Relaxed structures: Fm-3m Al(110) on Pbam Ru5Si3(110)

4 cells of Al(110) on 1 of Ru5Si3(110), with [001] along [001]; the film is strained by +1.0% and −1.5% in the plane and +0.3% along its normal. The learned potential PET-MAD placed the film on the substrate, for up to three pairs of terminations. DFT then relaxed up to 6 Å on each side of the interface, with the rest of the substrate held and the rest of the film rigid, and the same atoms of each slab alone.

The interface (36 Al, 30 Ru and 18 Si atoms), relaxed in r2SCAN+rVV10:
84
Lattice="4.0162 0 0 0 11.0867 0 0 0 38.4" pbc="T T F"
Ru 2.009 10.959 6.578
Si 2.006 2.305 6.817
Ru 0.003 9.299 7.313
Si 4.015 6.077 7.541
Ru 2.007 7.506 7.48
Si 0.002 0.585 7.733
Ru 4.015 2.962 7.914
Ru 2.006 4.735 7.855
Si 2.009 9.637 8.694
Ru 2.009 1.158 9.006
Ru 4.015 7.691 9.347
Si 2.006 6.404 9.847
Si 2.006 3.471 9.94
Ru 4.013 4.919 9.855
Ru 4.015 10.44 9.886
Ru 4.015 2.146 10.43
Ru 2.007 8.677 10.918
Si 2.008 0.127 11.22
Ru 2.008 5.054 11.918
Ru 0 6.901 11.856
Si 0 3.703 12.177
Si 0 9.246 12.177
Ru 2.008 2.352 12.436
Ru 0 0.505 12.497
Si 2.008 7.157 13.254
Ru 2.008 9.78 13.445
Ru 0 5.271 13.951
Si 2.003 3.946 14.336
Si 1.994 0.978 14.387
Ru 4.008 2.495 14.495
Ru 0.007 8.022 14.488
Ru 3.997 10.802 15.007
Ru 2.013 6.182 15.47
Si 2.029 8.708 15.693
Ru 1.989 2.705 16.516
Ru 0 4.448 16.536
Si 0.024 6.796 16.727
Si 3.983 1.377 16.799
Ru 1.995 11.023 16.761
Ru 0.022 9.138 17.122
Si 2.031 4.803 17.834
Ru 2.045 7.272 17.963
Si 1.885 1.501 18.487
Si 2.094 9.515 18.532
Ru 3.844 2.704 18.998
Ru 0.052 5.538 19.164
Ru 0.514 11.037 19.597
Ru 0.01 8.277 19.731
Al 2.026 4.042 20.277
Al 2.058 6.812 20.42
Al 2.394 1.184 20.771
Al 2.173 9.539 20.933
Al 0.198 2.731 21.801
Al 0.081 5.463 21.782
Al 0.259 10.999 22.143
Al 0.139 8.184 22.189
Al 2.171 4.082 23.222
Al 2.22 1.372 23.435
Al 2.142 6.775 23.377
Al 2.194 9.614 23.547
Al 0.188 2.728 24.792
Al 0.155 5.434 24.781
Al 0.167 8.194 24.892
Al 0.184 11.041 24.885
Al 2.181 1.306 26.293
Al 2.181 4.077 26.293
Al 2.181 6.849 26.293
Al 2.181 9.621 26.293
Al 0.172 2.689 27.736
Al 0.172 5.46 27.736
Al 0.172 8.232 27.736
Al 0.172 11.004 27.736
Al 2.181 1.301 29.106
Al 2.181 4.072 29.106
Al 2.181 6.844 29.106
Al 2.181 9.616 29.106
Al 0.173 2.68 30.583
Al 0.173 5.452 30.583
Al 0.173 8.223 30.583
Al 0.173 10.995 30.583
Al 2.183 1.292 31.904
Al 2.183 4.063 31.904
Al 2.183 6.835 31.904
Al 2.183 9.607 31.904

The slab of Pbam Ru5Si3(110) alone (30 Ru and 18 Si atoms), relaxed in r2SCAN+rVV10:
48
Lattice="4.0162 0 0 0 11.0867 0 0 0 25.92" pbc="T T F"
Ru 2.009 10.959 6.509
Si 2.006 2.305 6.748
Ru 0.003 9.299 7.244
Ru 2.007 7.506 7.411
Si 4.015 6.077 7.472
Si 0.002 0.585 7.664
Ru 4.015 2.962 7.845
Ru 2.006 4.735 7.786
Si 2.009 9.637 8.625
Ru 2.009 1.158 8.937
Ru 4.015 7.691 9.277
Ru 4.013 4.919 9.786
Si 2.006 6.404 9.778
Ru 4.015 10.44 9.817
Si 2.006 3.471 9.871
Ru 4.015 2.146 10.361
Ru 2.007 8.677 10.849
Si 2.008 0.127 11.15
Ru 2.008 5.054 11.848
Ru 0 6.901 11.787
Si 0 3.703 12.108
Si 0 9.246 12.108
Ru 0 0.505 12.428
Ru 2.008 2.352 12.367
Si 2.008 7.157 13.185
Ru 2.008 9.78 13.376
Ru 0 5.271 13.882
Si 2.008 0.985 14.389
Ru 0 2.469 14.436
Si 2.008 3.961 14.431
Ru 0 8.026 14.425
Ru 0 10.759 14.942
Ru 2.008 6.253 15.464
Si 2.008 8.825 15.626
Ru 0 4.413 16.369
Ru 2.008 2.576 16.506
Si 0 6.777 16.624
Si 0 1.255 16.73
Ru 2.008 10.924 16.927
Ru 0 9.127 17.056
Si 2.008 4.678 17.806
Ru 2.008 7.303 18.079
Ru 0 2.9 18.539
Si 2.008 1.521 18.812
Ru 0 5.693 18.774
Ru 0 0.063 18.901
Si 2.008 9.617 19.006
Ru 0 8.241 19.386

The strained slab of Fm-3m Al(110) alone (36 Al atoms), relaxed in r2SCAN+rVV10:
36
Lattice="4.0162 0 0 0 11.0867 0 0 0 25.6" pbc="T T F"
Al 2.179 1.308 7.158
Al 2.179 4.08 7.158
Al 2.179 6.852 7.158
Al 2.179 9.623 7.158
Al 0.171 2.694 8.45
Al 0.171 5.465 8.45
Al 0.171 8.237 8.45
Al 0.171 11.009 8.45
Al 2.179 1.308 9.924
Al 2.179 4.08 9.924
Al 2.179 6.851 9.924
Al 2.179 9.623 9.924
Al 0.17 2.693 11.317
Al 0.17 5.464 11.317
Al 0.17 8.236 11.317
Al 0.17 11.008 11.316
Al 2.178 1.307 12.789
Al 2.178 4.079 12.789
Al 2.178 6.85 12.789
Al 2.178 9.622 12.789
Al 0.169 2.69 14.232
Al 0.169 5.462 14.232
Al 0.169 8.233 14.232
Al 0.169 11.005 14.232
Al 2.179 1.302 15.602
Al 2.179 4.074 15.602
Al 2.179 6.846 15.602
Al 2.179 9.617 15.602
Al 0.171 2.681 17.079
Al 0.171 5.453 17.079
Al 0.171 8.225 17.079
Al 0.171 10.996 17.079
Al 2.18 1.293 18.4
Al 2.18 4.065 18.4
Al 2.18 6.836 18.4
Al 2.18 9.608 18.4

The interface (36 Al, 30 Ru and 18 Si atoms), relaxed in r2SCAN+rVV10:
84
Lattice="4.0162 0 0 0 11.0867 0 0 0 38.4" pbc="T T F"
Ru 0.009 9.553 6.576
Ru 2.009 7.344 6.675
Si 0 6.018 6.76
Si 0.001 0.773 6.871
Ru 4.014 3.158 7.141
Ru 2.006 4.574 7.143
Ru 2.01 0.919 7.93
Si 2.014 9.456 7.883
Ru 0 7.723 8.531
Si 2.007 6.407 9.015
Ru 4.015 4.934 9.117
Si 2.009 3.324 9.17
Ru 0.002 10.402 9.167
Ru 0.001 2.098 9.542
Ru 2.008 8.63 10.134
Si 2.01 0.221 10.28
Ru 4.016 6.906 11.046
Ru 2.008 5.072 11.095
Si 0 3.682 11.361
Si 0.001 9.248 11.388
Ru 2.008 2.352 11.606
Ru 0 0.505 11.667
Si 2.008 7.157 12.424
Ru 2.008 9.78 12.615
Ru 0 5.271 13.121
Si 2.008 0.972 13.623
Ru 0 2.469 13.653
Si 2.008 3.966 13.683
Ru 0 8.012 13.653
Ru 0 10.757 14.184
Ru 2.008 6.236 14.673
Si 2.008 8.84 14.861
Ru 2.008 2.583 15.708
Ru 0 4.431 15.652
Si 0 1.262 15.931
Si 0 6.784 15.921
Ru 2.008 10.969 16.181
Ru 0 9.126 16.282
Si 2.008 4.623 17.059
Ru 2.008 7.318 17.196
Ru 0 2.804 17.767
Si 2.008 1.536 18.094
Si 2.008 9.561 18.112
Ru 0 0.044 18.247
Ru 0 5.54 18.219
Ru 0 8.273 18.83
Si 2.008 6.378 19.369
Ru 2.008 3.758 19.465
Al 0 1.87 20.152
Al 4.016 10.082 20.53
Al 0 4.592 20.616
Al 0 7.302 20.974
Al 2.008 3.124 21.885
Al 2.008 0.417 21.954
Al 2.008 5.93 22.091
Al 2.008 8.796 22.111
Al 0 1.841 23.286
Al 0 4.576 23.419
Al 4.016 10.187 23.418
Al 0 7.402 23.585
Al 2.008 0.483 24.832
Al 2.008 3.218 24.811
Al 2.008 5.983 24.868
Al 2.008 8.832 24.894
Al 4.016 1.882 26.309
Al 4.016 4.654 26.309
Al 4.016 7.426 26.309
Al 4.016 10.197 26.309
Al 2.007 0.494 27.752
Al 2.007 3.265 27.752
Al 2.007 6.037 27.752
Al 2.007 8.809 27.752
Al 0 1.878 29.122
Al 0 4.649 29.122
Al 0 7.421 29.122
Al 0 10.193 29.122
Al 2.008 0.485 30.599
Al 2.008 3.257 30.599
Al 2.008 6.028 30.599
Al 2.008 8.8 30.599
Al 0.002 1.869 31.92
Al 0.002 4.64 31.92
Al 0.002 7.412 31.92
Al 0.002 10.184 31.92

The slab of Pbam Ru5Si3(110) alone (30 Ru and 18 Si atoms), relaxed in r2SCAN+rVV10:
48
Lattice="4.0162 0 0 0 11.0867 0 0 0 25.92" pbc="T T F"
Ru 0.009 9.553 6.618
Ru 2.009 7.344 6.717
Si 0 6.018 6.803
Si 0.001 0.773 6.914
Ru 4.014 3.158 7.183
Ru 2.006 4.574 7.186
Si 2.014 9.456 7.926
Ru 2.01 0.919 7.973
Ru 0 7.723 8.574
Si 2.007 6.407 9.058
Si 2.009 3.324 9.213
Ru 4.015 4.934 9.16
Ru 0.002 10.402 9.21
Ru 0.001 2.098 9.584
Ru 2.008 8.63 10.177
Si 2.01 0.221 10.322
Ru 2.008 5.072 11.138
Ru 4.016 6.906 11.089
Si 0 3.682 11.403
Si 0.001 9.248 11.43
Ru 2.008 2.352 11.649
Ru 0 0.505 11.71
Si 2.008 7.157 12.467
Ru 2.008 9.78 12.658
Ru 0 5.271 13.164
Si 2.008 0.972 13.666
Ru 0 2.469 13.696
Si 2.008 3.966 13.726
Ru 0 8.012 13.696
Ru 0 10.74 14.231
Ru 2.008 6.256 14.742
Si 2.008 8.873 14.905
Ru 2.008 2.548 15.75
Ru 0 4.416 15.677
Si 0 6.799 15.94
Si 0 1.248 15.993
Ru 2.008 10.937 16.251
Ru 0 9.158 16.356
Si 2.008 4.745 16.95
Ru 2.008 7.509 17.216
Ru 0 2.826 17.816
Ru 0 5.646 18.14
Ru 0 0.05 18.216
Si 2.008 1.617 18.299
Si 2.008 9.7 18.346
Ru 0 8.232 18.832
Ru 2.008 4.054 19.145
Si 2.008 6.45 19.331

The interface (36 Al, 30 Ru and 18 Si atoms), relaxed in r2SCAN+rVV10:
84
Lattice="4.0162 0 0 0 11.0867 0 0 0 38.4" pbc="T T F"
Si 2.006 0.942 6.557
Ru 2.006 3.386 6.782
Ru 0.002 10.234 6.998
Si 2.01 8.884 7.568
Ru 4.012 1.769 7.715
Si 2.01 5.835 7.719
Ru 0.002 7.369 7.661
Ru 0.002 4.483 8.047
Ru 2.007 11.061 8.686
Si 2.008 2.6 8.948
Ru 0 9.359 9.529
Ru 2.008 7.559 9.62
Si 4.016 6.158 9.844
Si 0 0.607 9.924
Ru 2.008 4.856 10.13
Ru 4.015 2.979 10.196
Si 2.008 9.637 10.957
Ru 2.008 1.164 11.154
Ru 0 7.739 11.628
Si 2.008 3.44 12.13
Ru 0 4.937 12.16
Si 2.008 6.434 12.19
Ru 0 10.481 12.16
Ru 0 2.135 12.692
Ru 2.008 8.713 13.198
Si 2.008 0.249 13.389
Ru 0 6.901 14.146
Ru 2.008 5.054 14.207
Si 0 3.749 14.424
Si 0 9.232 14.444
Ru 2.008 2.359 14.639
Ru 0 0.487 14.793
Si 2.008 7.049 15.652
Ru 2.008 9.756 15.72
Ru 0 5.271 16.296
Si 2.008 3.969 16.495
Si 2.008 0.973 16.583
Ru 0 2.484 16.645
Ru 0 8.031 16.819
Ru 0 10.801 17.314
Ru 2.008 5.986 18.029
Si 2.008 9.154 17.996
Ru 2.008 3.04 18.681
Si 0 6.86 18.831
Si 0 1.623 18.885
Ru 2.008 0.238 19.079
Ru 0 4.625 19.486
Ru 0 9.082 19.624
Al 2.008 7.401 20.309
Al 2.008 4.534 20.777
Al 2.008 1.788 20.895
Al 2.008 9.966 20.992
Al 0 5.869 21.867
Al 0 0.361 22.139
Al 0 3.166 22.118
Al 0 8.582 22.12
Al 2.008 7.193 23.326
Al 2.008 4.514 23.525
Al 2.008 1.733 23.578
Al 2.008 10.012 23.615
Al 0 3.11 24.948
Al 0 5.888 24.892
Al 4.016 8.612 24.939
Al 0 0.343 24.976
Al 2.008 1.716 26.407
Al 2.008 4.488 26.407
Al 2.008 7.26 26.407
Al 2.008 10.031 26.407
Al 4.015 0.327 27.85
Al 4.015 3.099 27.85
Al 4.015 5.871 27.85
Al 4.015 8.643 27.85
Al 2.008 1.711 29.22
Al 2.008 4.483 29.22
Al 2.008 7.255 29.22
Al 2.008 10.026 29.22
Al 0 0.319 30.697
Al 0 3.09 30.697
Al 0 5.862 30.697
Al 0 8.634 30.697
Al 2.01 1.702 32.018
Al 2.01 4.474 32.018
Al 2.01 7.245 32.018
Al 2.01 10.017 32.018

The slab of Pbam Ru5Si3(110) alone (30 Ru and 18 Si atoms), relaxed in r2SCAN+rVV10:
48
Lattice="4.0162 0 0 0 11.0867 0 0 0 25.92" pbc="T T F"
Si 2.006 0.942 6.615
Ru 2.006 3.386 6.841
Ru 0.002 10.234 7.057
Si 2.01 8.884 7.627
Ru 0.002 7.369 7.72
Ru 4.012 1.769 7.774
Si 2.01 5.835 7.778
Ru 0.002 4.483 8.106
Ru 2.007 11.061 8.745
Si 2.008 2.6 9.007
Ru 0 9.359 9.588
Ru 2.008 7.559 9.679
Si 4.016 6.158 9.903
Si 0 0.607 9.983
Ru 2.008 4.856 10.189
Ru 4.015 2.979 10.255
Si 2.008 9.637 11.016
Ru 2.008 1.164 11.213
Ru 0 7.739 11.687
Si 2.008 3.44 12.189
Ru 0 4.937 12.219
Si 2.008 6.434 12.249
Ru 0 10.481 12.219
Ru 0 2.135 12.751
Ru 2.008 8.713 13.257
Si 2.008 0.249 13.448
Ru 0 6.901 14.205
Ru 2.008 5.054 14.266
Si 0 3.722 14.505
Si 0 9.241 14.513
Ru 0 0.505 14.828
Ru 2.008 2.34 14.827
Si 2.008 7.153 15.616
Ru 2.008 9.846 15.753
Ru 0 5.289 16.34
Ru 0 8.075 16.748
Ru 0 2.445 16.77
Si 2.008 4.09 16.771
Si 2.008 0.974 16.88
Ru 0 10.737 17.355
Ru 2.008 6.468 17.966
Si 2.008 9.03 18.006
Ru 0 4.247 18.736
Ru 2.008 2.834 18.785
Si 0 1.396 19.149
Si 0 6.622 19.052
Ru 2.008 0.041 19.212
Ru 0 8.969 19.358
